Relaxed structures from a DFT study of an O vacancy in amorphous In-Zn oxide (In:Zn = 1:1)

They can include metastable forms and reference structures, such as a clean host or a free molecule. Learned potentials proposed many of the starting structures, and made any amorphous part.

A periodic cell (In36O89Zn36, charge +2), relaxed in r2SCAN:
161
Lattice="12.8149 0 0 0 12.8149 0 0 0 12.8149" pbc="T T T"
O 8.008 9.49 0.058
O 11.16 11.836 0.338
O 1.156 11.475 0.387
In 5.186 12.666 0.527
O 3.168 9.313 0.638
O 6.405 1.605 0.708
In 9.729 10.322 0.846
Zn 5.059 9.046 0.885
O 8.839 3.561 1.151
In 4.769 5.535 1.197
O 0.735 6.333 1.223
Zn 11.799 1.871 1.435
O 3.912 3.506 1.377
Zn 7.728 5.148 1.393
O 5.643 10.849 1.357
O 8.411 6.926 1.548
In 10.546 7.116 1.486
In 8.381 1.014 1.59
O 11.604 3.79 1.594
Zn 12.649 12.245 1.57
O 5.686 7.486 1.788
Zn 2.197 10.455 1.812
In 2.336 2.086 2.079
O 8.761 11.809 2.084
O 10.56 8.986 2.244
O 4.107 0.883 2.276
O 0.464 1.111 2.364
In 5.524 2.551 2.479
O 6.239 4.578 2.509
Zn 1.758 7.309 2.534
O 10.2 1.487 2.57
Zn 7.053 11.057 2.65
In 12.781 4.981 2.821
O 3.457 6.26 2.861
Zn 7.42 7.912 2.89
O 1.159 9.058 2.99
In 9.973 3.577 3.095
O 10.794 5.876 3.139
O 12.028 11.4 3.129
O 7.228 1.614 3.323
O 1.562 3.584 3.303
Zn 12.052 9.453 3.398
Zn 4.752 7.542 3.545
O 2.524 11.483 3.456
Zn 10.429 12.56 3.581
O 7.567 9.584 3.84
Zn 4.033 12.651 3.987
O 5.912 11.886 4.225
Zn 0.086 2.054 4.267
In 2.879 4.845 4.313
O 0.99 6.144 4.27
O 11.733 3.568 4.388
O 8.58 4.48 4.4
Zn 2.423 9.684 4.401
O 4.669 3.701 4.531
In 6.453 4.96 4.5
O 6.473 7.069 4.472
In 0.655 12.09 4.52
O 4.157 8.979 4.57
Zn 9.806 6.225 4.73
O 1.668 1.085 4.818
O 11.753 0.507 4.962
O 9.116 12.24 5.04
In 7.283 0.493 5.106
O 11.233 9.685 5.153
In 9.194 9.941 5.337
In 5.789 10.054 5.252
O 4.293 0.844 5.779
O 9.257 7.741 5.795
O 1.231 10.452 5.778
Zn 5.034 2.642 6.13
O 7.051 2.329 6.231
Zn 11.407 3.732 6.28
In 0.643 6.023 6.309
O 10.229 5.279 6.436
O 2.723 5.522 6.367
Zn 2.432 1.017 6.512
In 8.521 3.898 6.513
O 6.816 5.285 6.522
In 7.222 7.464 6.512
In 10.546 0.283 6.637
Zn 12.457 9.486 6.565
O 7.395 9.683 6.586
O 4.55 10.62 6.935
O 10.127 2.385 7.008
Zn 2.582 10.628 7.162
Zn 4.956 12.464 7.176
O 6.921 12.666 7.168
O 12.529 7.563 7.296
Zn 3.451 7.091 7.404
O 9.776 11.26 7.409
O 0.021 4.401 7.49
O 5.352 7.641 7.569
In 10.383 7.004 7.657
O 12.276 0.588 7.827
O 2.115 2.49 7.851
O 4.963 3.388 7.942
Zn 7.826 11.167 7.905
Zn 0.15 2.374 8.019
Zn 3.035 4.196 8.022
Zn 5.587 5.42 8.03
O 2.624 8.79 7.973
O 2.345 12.425 8.007
O 8.24 6.921 8.292
In 6.899 1.747 8.36
Zn 4.737 9.288 8.385
O 12.586 10.199 8.389
O 8.188 3.67 8.561
O 4.948 0.592 8.903
O 3.657 5.806 8.898
In 0.493 12.103 9.085
O 8.717 0.827 9.243
O 10.344 8.547 9.175
In 10.538 10.573 9.17
In 9.865 2.568 9.276
In 1.025 8.584 9.305
In 3.063 1.353 9.357
O 10.584 5.775 9.441
Zn 12.299 4.905 9.483
Zn 8.347 8.396 9.506
O 11.883 2.888 9.608
O 8.052 10.279 9.654
O 6.112 5.382 9.94
In 8.298 5.406 9.861
Zn 5.267 3.595 10.01
O 4.807 10.182 10.104
Zn 4.949 12.141 10.294
O 1.31 0.781 10.444
O 6.556 2.199 10.494
O 3.532 2.993 10.532
O 11.488 11.913 10.456
O 0.067 7.327 10.613
O 1.296 10.415 10.56
In 4.511 6.648 10.739
O 2.725 7.867 10.845
Zn 7.756 0.464 10.874
O 0.67 4.616 11.041
In 10.791 7.381 10.97
O 9.133 3.774 11.066
O 8.576 7.157 11.051
In 0.463 2.579 11.268
In 6.736 10.036 11.335
In 3.136 9.878 11.473
O 6.444 12.097 11.568
Zn 10.611 0.359 11.815
O 5.746 8.142 11.828
In 12.471 10.584 11.924
O 3.714 12.147 11.88
In 1.402 6.37 12.002
Zn 2.007 0.153 12.236
In 7.406 3.052 12.206
O 10.995 9.175 12.156
O 8.875 1.072 12.329
O 11.544 2.053 12.313
Zn 3.297 3.501 12.331
O 3.463 5.569 12.296
In 10.516 4.004 12.611
O 10.855 6.048 12.603
O 6.467 4.905 12.686
Zn 7.527 7.538 12.653
O 1.89 2.054 12.808

A periodic cell (In36O89Zn36, charge +2), relaxed in HSE06:
161
Lattice="12.8149 0 0 0 12.8149 0 0 0 12.8149" pbc="T T T"
O 8.023 9.511 0.03
O 11.165 11.852 0.333
O 1.148 11.493 0.384
In 5.196 12.657 0.525
O 3.192 9.352 0.63
O 6.414 1.587 0.707
In 9.743 10.329 0.806
Zn 5.072 9.053 0.891
O 8.839 3.585 1.151
In 4.752 5.52 1.219
O 0.768 6.287 1.214
Zn 11.777 1.897 1.429
O 3.916 3.497 1.377
Zn 7.69 5.144 1.392
O 5.666 10.861 1.361
O 8.388 6.923 1.542
In 10.507 7.085 1.505
In 8.379 0.995 1.598
O 11.58 3.814 1.592
Zn 12.654 12.253 1.58
O 5.657 7.475 1.796
Zn 2.179 10.454 1.806
In 2.333 2.098 2.064
O 10.616 8.981 2.149
O 8.774 11.799 2.069
O 4.099 0.896 2.274
O 0.454 1.139 2.338
In 5.531 2.537 2.455
O 6.221 4.559 2.527
Zn 1.742 7.284 2.538
O 10.183 1.493 2.571
Zn 7.069 11.054 2.663
In 12.782 4.961 2.819
O 3.454 6.244 2.888
Zn 7.382 7.898 2.89
O 1.165 9.043 2.985
In 9.966 3.575 3.092
O 12.044 11.407 3.137
O 10.796 5.878 3.151
O 7.205 1.578 3.32
O 1.573 3.58 3.3
Zn 12.04 9.46 3.386
O 2.515 11.485 3.456
Zn 4.741 7.529 3.567
Zn 10.424 12.56 3.596
O 7.571 9.571 3.837
Zn 4.031 12.655 3.982
Zn 0.069 2.027 4.246
O 5.916 11.882 4.248
In 2.869 4.836 4.327
O 0.976 6.109 4.271
O 11.722 3.552 4.373
O 8.572 4.451 4.4
Zn 2.426 9.69 4.388
In 6.448 4.95 4.508
O 6.466 7.048 4.48
In 0.651 12.076 4.539
O 4.661 3.731 4.569
O 4.17 8.997 4.562
Zn 9.793 6.197 4.743
O 1.639 1.063 4.835
O 11.742 0.485 4.972
In 7.285 0.483 5.118
O 11.211 9.681 5.146
O 9.105 12.225 5.056
In 9.181 9.918 5.319
In 5.785 10.06 5.261
O 4.283 0.849 5.787
O 9.244 7.728 5.791
O 1.229 10.442 5.776
Zn 5.042 2.64 6.139
O 7.056 2.31 6.251
Zn 11.377 3.722 6.262
In 0.629 6.006 6.301
O 10.197 5.26 6.446
O 2.699 5.535 6.375
Zn 2.427 1.024 6.517
In 8.505 3.888 6.52
O 6.825 5.281 6.518
In 7.225 7.456 6.51
In 10.555 0.28 6.649
Zn 12.458 9.459 6.557
O 7.4 9.678 6.565
O 4.544 10.626 6.935
O 10.115 2.369 7.011
O 12.478 7.532 7.232
Zn 2.572 10.625 7.171
Zn 4.954 12.471 7.182
O 6.92 12.662 7.182
Zn 3.454 7.092 7.424
O 0 4.387 7.462
O 9.802 11.284 7.451
O 5.359 7.646 7.559
In 10.373 6.99 7.651
O 12.29 0.59 7.817
O 2.121 2.499 7.858
O 4.966 3.408 7.944
Zn 7.851 11.159 7.896
Zn 0.154 2.377 8.029
Zn 3.055 4.209 8.023
Zn 5.607 5.434 8.044
O 2.615 8.787 7.992
O 2.344 12.425 8.015
O 8.243 6.912 8.286
In 6.918 1.728 8.37
Zn 4.737 9.296 8.38
O 12.625 10.191 8.396
O 8.196 3.676 8.565
O 4.938 0.599 8.913
O 3.677 5.819 8.917
In 0.5 12.12 9.076
O 10.35 8.547 9.153
In 10.592 10.554 9.171
O 8.72 0.849 9.263
In 9.86 2.579 9.271
In 3.067 1.375 9.354
O 10.594 5.791 9.444
In 1.061 8.611 9.357
Zn 12.294 4.895 9.467
Zn 8.364 8.388 9.5
O 11.87 2.887 9.609
O 8.005 10.252 9.641
In 8.308 5.412 9.858
Zn 5.287 3.596 10
O 6.127 5.396 9.956
O 4.792 10.184 10.111
Zn 4.943 12.143 10.304
O 1.315 0.804 10.434
O 11.509 11.925 10.44
O 6.575 2.206 10.494
O 3.558 2.988 10.536
O 0.086 7.339 10.621
O 1.317 10.426 10.58
In 4.519 6.643 10.759
Zn 7.754 0.478 10.896
O 2.738 7.866 10.868
O 0.685 4.612 11.019
O 8.601 7.15 11.044
In 10.81 7.397 10.961
O 9.129 3.787 11.072
In 0.456 2.588 11.268
In 6.736 10.043 11.321
In 3.15 9.877 11.478
O 6.445 12.09 11.564
Zn 10.62 0.381 11.821
O 5.759 8.153 11.821
In 12.479 10.625 11.914
O 3.725 12.17 11.896
In 1.406 6.353 11.997
O 10.986 9.246 12.049
Zn 2.014 0.166 12.224
In 7.413 3.049 12.211
O 8.876 1.079 12.348
O 11.538 2.089 12.306
Zn 3.299 3.507 12.326
O 3.47 5.577 12.308
In 10.498 4.031 12.614
O 10.855 6.07 12.604
Zn 7.553 7.566 12.632
O 6.433 4.858 12.704
O 1.881 2.07 12.802

A periodic cell (In36O89Zn36, charge +2), relaxed in r2SCAN:
161
Lattice="12.8149 0 0 0 12.8149 0 0 0 12.8149" pbc="T T T"
O 7.997 9.469 0.08
O 11.187 11.893 0.32
O 1.173 11.492 0.391
In 5.203 12.654 0.537
O 3.18 9.315 0.637
O 6.425 1.597 0.713
In 9.734 10.374 0.713
Zn 5.07 9.04 0.885
O 8.857 3.579 1.137
In 4.775 5.525 1.197
O 0.736 6.314 1.227
Zn 11.807 1.892 1.413
O 3.931 3.491 1.375
Zn 7.736 5.149 1.407
O 5.653 10.839 1.375
In 10.552 7.068 1.504
In 8.395 0.993 1.583
O 11.592 3.817 1.59
O 8.424 6.93 1.564
Zn 12.662 12.252 1.582
O 5.689 7.477 1.793
Zn 2.206 10.45 1.817
O 10.828 9.024 1.895
In 2.348 2.079 2.079
O 8.787 11.786 2.061
O 4.119 0.872 2.281
O 0.462 1.129 2.355
In 5.54 2.532 2.485
O 6.247 4.562 2.507
Zn 1.76 7.296 2.533
O 10.213 1.475 2.556
Zn 7.083 11.032 2.647
In 12.794 4.965 2.833
O 3.464 6.246 2.858
Zn 7.401 7.904 2.894
O 1.186 9.05 2.991
In 9.971 3.554 3.087
O 12.042 11.399 3.136
O 10.818 5.889 3.166
O 7.253 1.593 3.325
O 1.576 3.576 3.304
Zn 12.062 9.453 3.35
Zn 4.738 7.542 3.546
O 2.529 11.476 3.467
Zn 10.432 12.547 3.586
O 7.596 9.567 3.845
Zn 4.049 12.631 3.988
O 5.934 11.871 4.224
Zn 0.079 2.033 4.259
In 2.889 4.834 4.316
O 1.006 6.134 4.27
O 11.732 3.553 4.375
O 8.579 4.465 4.387
Zn 2.424 9.678 4.416
O 4.673 3.679 4.529
In 6.447 4.946 4.497
O 6.458 7.055 4.472
In 0.657 12.08 4.541
O 4.167 8.983 4.574
Zn 9.781 6.193 4.73
O 1.668 1.079 4.814
O 11.742 0.494 4.96
In 7.303 0.471 5.112
O 11.233 9.617 5.112
O 9.132 12.195 5.064
In 5.805 10.048 5.262
In 9.204 9.923 5.368
O 4.305 0.825 5.779
O 9.24 7.715 5.78
O 1.217 10.44 5.795
Zn 5.042 2.624 6.13
O 7.056 2.309 6.226
Zn 11.405 3.702 6.267
In 0.661 6.027 6.308
O 10.22 5.243 6.426
O 2.739 5.517 6.367
Zn 2.44 1.005 6.504
In 8.516 3.874 6.509
O 6.81 5.262 6.513
In 7.212 7.448 6.502
Zn 12.418 9.49 6.589
O 7.412 9.676 6.603
In 10.571 0.247 6.667
O 4.557 10.611 6.935
O 10.129 2.358 7.008
Zn 2.588 10.616 7.162
Zn 4.973 12.451 7.181
O 6.938 12.65 7.173
O 12.534 7.55 7.296
Zn 3.457 7.089 7.411
O 0.021 4.392 7.465
O 9.843 11.245 7.509
In 10.38 6.973 7.621
O 5.357 7.637 7.57
O 12.359 0.6 7.743
O 2.147 2.491 7.837
O 4.988 3.365 7.949
Zn 7.888 11.18 7.918
Zn 0.182 2.385 7.988
Zn 3.061 4.191 8.018
Zn 5.604 5.41 8.037
O 2.632 8.785 7.983
O 2.375 12.419 7.998
O 8.216 6.872 8.273
In 6.9 1.742 8.366
Zn 4.745 9.285 8.389
O 12.575 10.19 8.422
O 8.188 3.657 8.559
O 4.971 0.58 8.911
O 3.674 5.797 8.896
In 0.501 12.118 9.048
O 10.303 8.513 9.056
O 8.711 0.824 9.251
In 3.087 1.351 9.346
In 9.87 2.558 9.268
In 1.03 8.608 9.32
Zn 12.281 4.874 9.448
O 10.593 5.774 9.431
Zn 8.323 8.38 9.438
In 10.528 10.525 9.351
O 11.896 2.866 9.582
O 8.061 10.262 9.665
O 6.117 5.372 9.948
In 8.302 5.398 9.858
Zn 5.276 3.587 10.022
O 4.823 10.176 10.108
Zn 4.971 12.136 10.308
O 1.338 0.794 10.431
O 11.544 12.052 10.412
O 6.562 2.197 10.514
O 3.531 2.998 10.527
O 1.341 10.453 10.547
In 4.513 6.638 10.743
O 0.057 7.451 10.714
O 2.732 7.862 10.842
Zn 7.758 0.465 10.886
In 10.771 7.429 10.909
O 0.652 4.645 11.012
O 8.57 7.172 11.025
O 9.146 3.777 11.058
In 0.493 2.595 11.242
In 6.747 10.012 11.331
In 3.152 9.875 11.474
O 10.817 9.506 11.644
O 6.467 12.077 11.583
Zn 10.643 0.423 11.778
O 5.749 8.127 11.834
In 12.501 10.69 11.873
O 3.736 12.151 11.888
In 1.396 6.381 12.005
Zn 2.031 0.166 12.223
In 7.426 3.058 12.215
O 8.894 1.079 12.326
O 11.566 2.109 12.298
Zn 3.311 3.495 12.332
O 3.461 5.563 12.301
In 10.537 4.045 12.589
O 10.848 6.1 12.558
Zn 7.534 7.512 12.645
O 6.488 4.922 12.69
O 1.896 2.065 12.806

A periodic cell (In36O89Zn36, charge +2), relaxed in HSE06:
161
Lattice="12.8149 0 0 0 12.8149 0 0 0 12.8149" pbc="T T T"
O 8.024 9.496 0.039
O 11.185 11.885 0.321
O 1.162 11.506 0.388
In 5.212 12.649 0.528
O 3.205 9.354 0.629
O 6.43 1.581 0.71
In 9.745 10.37 0.719
Zn 5.085 9.048 0.887
O 8.855 3.596 1.139
In 4.76 5.512 1.216
O 0.77 6.278 1.212
Zn 11.787 1.913 1.416
O 3.932 3.486 1.374
Zn 7.701 5.145 1.398
O 5.678 10.855 1.367
O 8.403 6.926 1.547
In 10.518 7.062 1.506
In 8.392 0.981 1.592
O 11.573 3.833 1.589
Zn 12.664 12.258 1.589
O 5.663 7.468 1.795
Zn 2.191 10.451 1.809
O 10.8 9.008 1.905
In 2.344 2.093 2.063
O 8.791 11.784 2.055
O 4.109 0.888 2.275
O 0.456 1.15 2.332
In 5.544 2.523 2.459
O 6.231 4.547 2.523
Zn 1.748 7.276 2.534
O 10.195 1.484 2.562
Zn 7.088 11.039 2.66
In 12.793 4.953 2.823
O 3.463 6.234 2.882
Zn 7.372 7.889 2.888
O 1.185 9.038 2.983
In 9.967 3.558 3.084
O 12.054 11.406 3.142
O 10.82 5.898 3.16
O 7.224 1.561 3.321
O 1.584 3.576 3.296
Zn 12.05 9.458 3.346
O 2.52 11.479 3.465
Zn 4.735 7.53 3.563
Zn 10.429 12.551 3.604
O 7.591 9.557 3.832
Zn 4.043 12.643 3.983
Zn 0.066 2.013 4.242
O 5.932 11.869 4.247
In 2.879 4.828 4.325
O 0.992 6.103 4.266
O 11.724 3.544 4.361
O 8.575 4.441 4.385
Zn 2.425 9.684 4.399
In 6.446 4.939 4.502
O 6.458 7.037 4.475
O 4.667 3.713 4.562
O 4.177 8.998 4.562
In 0.654 12.069 4.552
Zn 9.782 6.174 4.734
O 1.64 1.059 4.832
O 11.736 0.476 4.974
In 7.303 0.465 5.122
O 11.211 9.635 5.111
O 9.119 12.188 5.075
In 9.187 9.899 5.324
In 5.795 10.054 5.269
O 4.293 0.835 5.786
O 9.233 7.706 5.772
O 1.218 10.433 5.788
Zn 5.051 2.626 6.136
O 7.063 2.295 6.243
Zn 11.379 3.7 6.252
In 0.643 6.008 6.295
O 10.194 5.234 6.433
O 2.712 5.532 6.371
Zn 2.433 1.013 6.512
In 8.504 3.87 6.513
O 6.822 5.263 6.507
In 7.219 7.443 6.498
Zn 12.424 9.465 6.577
O 7.416 9.673 6.571
In 10.578 0.252 6.677
O 4.55 10.619 6.934
O 10.119 2.351 7.009
O 12.481 7.523 7.222
Zn 2.575 10.617 7.172
Zn 4.969 12.461 7.184
O 6.936 12.649 7.185
O 0.004 4.382 7.443
Zn 3.46 7.09 7.426
O 9.862 11.279 7.54
In 10.372 6.965 7.619
O 5.364 7.645 7.554
O 12.354 0.605 7.757
O 2.148 2.5 7.847
O 4.989 3.39 7.946
Zn 7.909 11.169 7.899
Zn 0.181 2.391 8.008
Zn 3.077 4.204 8.018
Zn 5.622 5.425 8.046
O 2.623 8.783 8
O 2.362 12.42 8.01
O 8.225 6.876 8.267
In 6.92 1.725 8.371
Zn 4.743 9.293 8.38
O 12.612 10.184 8.427
O 8.197 3.665 8.56
O 4.956 0.592 8.916
O 3.692 5.812 8.912
In 0.501 12.132 9.049
O 10.325 8.513 9.061
O 8.719 0.85 9.266
In 3.084 1.371 9.346
In 9.867 2.575 9.261
In 10.575 10.513 9.326
Zn 12.288 4.876 9.444
O 10.601 5.781 9.428
Zn 8.351 8.373 9.447
In 1.064 8.631 9.367
O 11.882 2.873 9.592
O 8.036 10.243 9.649
In 8.313 5.404 9.852
Zn 5.295 3.59 10.006
O 6.132 5.389 9.958
O 4.812 10.179 10.111
Zn 4.963 12.139 10.309
O 1.337 0.812 10.425
O 11.555 12.031 10.415
O 6.581 2.205 10.507
O 3.56 2.99 10.53
O 1.352 10.448 10.577
O 0.082 7.407 10.676
In 4.524 6.635 10.759
Zn 7.76 0.481 10.901
In 10.799 7.422 10.905
O 2.748 7.861 10.867
O 0.679 4.628 10.999
O 8.6 7.158 11.021
O 9.139 3.789 11.064
In 0.478 2.596 11.249
In 6.752 10.028 11.313
In 3.168 9.873 11.476
O 6.466 12.077 11.57
O 10.87 9.477 11.666
Zn 10.647 0.425 11.795
O 5.768 8.145 11.82
In 12.505 10.702 11.879
O 3.744 12.173 11.898
In 1.406 6.359 11.996
Zn 2.035 0.174 12.215
In 7.429 3.053 12.215
O 8.894 1.081 12.346
O 11.557 2.127 12.297
Zn 3.31 3.502 12.324
O 3.473 5.571 12.308
In 10.515 4.059 12.596
O 10.855 6.107 12.567
Zn 7.562 7.549 12.622
O 6.451 4.87 12.703
O 1.889 2.076 12.799

A periodic cell (In36O89Zn36, charge +2), relaxed in r2SCAN:
161
Lattice="12.8149 0 0 0 12.8149 0 0 0 12.8149" pbc="T T T"
O 3.094 9.194 0.521
O 11.027 12.024 0.452
In 5.227 12.703 0.549
O 6.479 1.589 0.733
In 9.691 10.461 0.731
O 1.142 11.717 0.731
Zn 4.975 9.029 0.854
O 8.947 3.725 1.051
Zn 7.679 5.191 1.187
In 4.67 5.611 1.261
O 5.67 10.82 1.302
Zn 11.806 1.73 1.355
O 3.93 3.58 1.367
O 0.686 6.392 1.355
O 11.691 3.75 1.531
O 8.372 6.973 1.494
In 8.344 0.897 1.602
In 10.513 7.224 1.618
Zn 2.283 10.38 1.72
O 5.613 7.507 1.809
In 2.402 2.194 1.953
O 10.753 9.198 2.083
O 8.732 11.75 2.234
O 4.161 0.963 2.286
O 0.54 1.384 2.418
In 5.581 2.602 2.448
O 6.259 4.655 2.416
O 10.169 1.435 2.495
Zn 0.824 12.34 2.618
Zn 6.971 10.957 2.715
Zn 1.603 7.364 2.77
In 9.924 3.557 2.925
In 12.754 4.948 2.851
O 3.395 6.324 2.917
Zn 7.337 7.85 2.876
O 1.094 9.201 3.004
O 10.777 5.874 3.127
O 7.247 1.583 3.337
O 2.574 11.598 3.277
O 1.658 3.599 3.358
Zn 12.06 9.787 3.45
Zn 10.242 12.533 3.492
Zn 4.663 7.621 3.591
O 12.055 11.823 3.635
O 7.66 9.501 3.785
Zn 4.137 12.609 3.92
O 11.594 3.412 4.166
Zn 0.367 2.324 4.271
O 0.923 6.136 4.308
O 5.97 11.812 4.309
O 8.566 4.458 4.366
In 2.904 4.889 4.369
In 6.459 4.953 4.446
O 4.086 9.192 4.409
Zn 2.331 9.961 4.395
O 4.717 3.679 4.452
O 6.398 7.055 4.46
Zn 9.812 6.104 4.739
In 7.332 0.48 5.135
O 1.094 0.899 5.239
In 9.211 9.815 5.262
O 11.273 9.935 5.314
O 9.298 12.393 5.259
In 5.716 9.954 5.41
In 12.74 12.066 5.644
O 4.243 0.838 5.703
O 9.277 7.67 5.727
O 1.187 10.418 5.878
Zn 11.28 3.573 6.043
Zn 5.028 2.64 6.07
O 7.066 2.32 6.199
O 2.842 5.616 6.31
O 0.311 3.772 6.394
In 0.659 5.839 6.406
Zn 2.469 0.978 6.532
In 8.477 3.892 6.497
O 6.728 5.229 6.516
O 10.242 5.18 6.453
In 7.233 7.381 6.476
O 7.512 9.703 6.488
Zn 12.538 9.33 6.705
O 10.075 2.37 7.025
O 4.585 10.702 7.045
O 5.387 8.09 7.145
Zn 3.686 7.191 7.229
O 12.377 7.467 7.181
Zn 4.98 12.545 7.17
O 7.008 12.698 7.234
In 9.975 0.273 7.291
Zn 2.616 10.47 7.302
O 12.168 0.289 7.45
In 10.349 6.948 7.644
Zn 0.245 2.298 7.697
O 2.219 2.598 7.822
O 2.469 8.603 7.781
Zn 7.748 11.045 7.934
O 2.304 12.326 7.87
O 5.053 3.079 7.97
O 9.685 11.172 7.966
Zn 2.675 4.541 8.131
Zn 5.607 4.985 8.123
O 8.253 6.848 8.229
In 6.836 1.865 8.402
Zn 5.242 9.477 8.481
O 12.763 10.102 8.541
O 8.2 3.733 8.573
O 1.077 5.678 8.566
O 3.96 5.911 8.742
O 4.981 0.534 8.957
In 1.083 7.847 9.079
O 10.219 8.534 9.118
In 0.659 12.124 9.142
O 8.883 0.967 9.186
In 3.414 1.816 9.299
In 9.988 2.797 9.255
O 12.091 2.938 9.324
Zn 8.264 8.372 9.429
O 7.117 9.86 9.357
O 10.624 5.769 9.462
In 10.896 10.436 9.491
Zn 12.404 5.017 9.594
In 8.365 5.437 9.885
O 6.224 5.491 9.95
O 4.587 10.187 10.18
O 1.591 0.969 10.268
Zn 4.774 12.143 10.367
O 11.671 12.191 10.443
O 6.698 2.224 10.544
O 3.741 3.392 10.562
In 4.488 6.668 10.68
O 2.635 7.762 10.733
Zn 7.777 0.447 10.752
Zn 5.592 3.848 10.799
O 0.023 7.418 10.802
O 1.343 10.968 10.893
O 8.582 7.21 11.026
In 10.756 7.518 10.967
In 0.494 2.521 11.142
O 9.379 3.839 11.066
In 2.929 9.759 11.361
In 6.528 10.049 11.376
O 0.206 4.586 11.484
O 6.46 12.116 11.481
O 10.933 9.631 11.666
Zn 10.623 0.442 11.764
O 5.715 8.1 11.863
O 3.759 12.229 12.016
Zn 2 0.107 12.139
O 11.596 2.067 12.222
In 7.783 2.914 12.237
In 1.295 6.404 12.165
In 12.496 10.972 12.195
O 8.849 0.998 12.31
Zn 3.234 3.603 12.348
O 3.404 5.676 12.339
In 10.933 4.227 12.489
O 6.412 4.584 12.548
Zn 7.571 7.647 12.611
O 1.945 2.103 12.708
O 10.821 6.302 12.663
O 8.042 9.574 12.724

A periodic cell (In36O89Zn36, charge +2), relaxed in HSE06:
161
Lattice="12.8149 0 0 0 12.8149 0 0 0 12.8149" pbc="T T T"
O 11.024 11.972 0.441
O 3.113 9.256 0.474
In 5.269 12.694 0.554
O 6.52 1.552 0.749
O 1.103 11.736 0.72
Zn 4.982 9.053 0.832
In 9.658 10.478 0.778
O 8.959 3.685 1.073
Zn 7.661 5.131 1.163
In 4.59 5.627 1.346
O 0.736 6.366 1.334
O 5.687 10.832 1.323
Zn 11.826 1.763 1.366
O 3.938 3.582 1.384
O 8.334 6.929 1.445
O 11.694 3.771 1.526
In 8.37 0.895 1.648
In 10.449 7.224 1.597
Zn 2.262 10.411 1.676
O 5.537 7.507 1.812
In 2.414 2.196 1.96
O 10.756 9.185 2.034
O 4.17 0.986 2.297
O 8.748 11.766 2.285
O 0.561 1.384 2.414
In 5.601 2.596 2.411
O 6.227 4.658 2.41
O 10.195 1.435 2.512
Zn 0.792 12.335 2.643
In 12.748 4.974 2.829
Zn 1.574 7.366 2.772
Zn 7.269 7.771 2.829
Zn 6.976 10.962 2.752
In 9.935 3.55 2.923
O 1.089 9.213 2.945
O 3.367 6.335 2.98
O 10.762 5.888 3.097
O 1.662 3.635 3.325
O 2.572 11.61 3.27
O 7.218 1.576 3.35
Zn 12.057 9.789 3.451
Zn 4.651 7.627 3.634
O 7.719 9.424 3.639
Zn 10.302 12.586 3.606
O 12.107 11.837 3.807
Zn 4.146 12.626 3.919
Zn 0.376 2.365 4.238
O 11.596 3.439 4.159
O 0.879 6.141 4.306
Zn 2.31 9.957 4.342
O 5.98 11.789 4.349
O 8.56 4.415 4.371
In 2.881 4.885 4.397
In 6.466 4.926 4.443
O 4.071 9.2 4.438
O 4.704 3.718 4.492
O 6.375 7.014 4.458
Zn 9.812 6.041 4.727
In 9.161 9.589 5.121
In 7.331 0.493 5.157
O 1.212 1.018 5.216
O 11.164 9.696 5.203
O 9.312 12.587 5.305
In 5.65 9.97 5.475
O 4.285 0.856 5.711
O 9.187 7.553 5.729
O 1.137 10.34 5.829
In 0.19 12.172 5.753
Zn 11.284 3.564 6.041
Zn 5.077 2.656 6.08
O 7.091 2.318 6.231
O 2.796 5.656 6.307
O 0.305 3.797 6.414
In 0.62 5.855 6.394
O 7.509 9.701 6.395
In 8.482 3.894 6.523
O 6.718 5.201 6.516
O 10.246 5.168 6.457
In 7.181 7.333 6.488
Zn 2.546 1.107 6.555
Zn 12.416 9.351 6.666
O 10.084 2.407 7.061
O 5.372 8.125 7.116
O 4.523 10.719 7.08
O 12.354 7.469 7.19
Zn 4.974 12.552 7.183
In 10.015 0.302 7.281
Zn 3.676 7.204 7.255
Zn 2.547 10.44 7.28
O 6.977 12.692 7.254
O 12.182 0.37 7.436
In 10.324 6.923 7.646
Zn 0.25 2.332 7.725
O 2.097 12.309 7.676
O 2.236 2.635 7.866
O 2.482 8.61 7.87
Zn 7.795 11.022 7.862
O 5.085 3.051 8
O 9.7 11.232 8.017
Zn 2.655 4.589 8.116
Zn 5.623 4.952 8.157
O 8.231 6.83 8.231
In 6.859 1.84 8.411
Zn 5.224 9.498 8.49
O 12.727 10.155 8.48
O 8.201 3.749 8.595
O 1.052 5.684 8.556
O 3.981 5.91 8.74
O 4.89 0.517 8.966
In 1.046 7.813 9.053
O 10.22 8.531 9.082
O 8.898 0.985 9.18
In 0.65 12.141 9.156
In 3.447 1.89 9.345
In 9.987 2.806 9.256
O 7.107 9.846 9.308
O 12.087 2.947 9.353
Zn 8.275 8.368 9.405
O 10.617 5.776 9.462
In 10.902 10.433 9.486
Zn 12.394 5.012 9.603
In 8.365 5.438 9.901
O 6.225 5.492 9.979
O 4.577 10.184 10.208
O 1.607 0.985 10.261
Zn 4.771 12.144 10.4
O 11.7 12.194 10.448
O 6.729 2.176 10.535
O 3.783 3.434 10.601
In 4.493 6.628 10.701
O 2.629 7.694 10.745
Zn 7.806 0.419 10.755
Zn 5.651 3.814 10.826
O 0.026 7.406 10.785
In 10.763 7.527 10.946
O 1.356 10.95 10.878
O 8.602 7.213 11.007
In 0.488 2.514 11.149
O 9.413 3.837 11.072
In 2.901 9.689 11.306
In 6.549 10.034 11.33
O 0.219 4.581 11.485
O 6.479 12.081 11.464
O 10.969 9.626 11.589
Zn 10.652 0.432 11.792
O 5.728 8.108 11.847
O 3.789 12.372 12.036
Zn 2.004 0.124 12.159
O 11.607 2.071 12.235
In 7.849 2.858 12.226
In 1.296 6.395 12.15
In 12.494 10.956 12.173
O 8.865 0.957 12.334
Zn 3.23 3.617 12.37
O 3.429 5.683 12.378
In 10.953 4.246 12.488
O 6.505 4.48 12.514
Zn 7.585 7.662 12.578
O 1.93 2.136 12.72
O 10.833 6.318 12.654
O 8.07 9.589 12.679
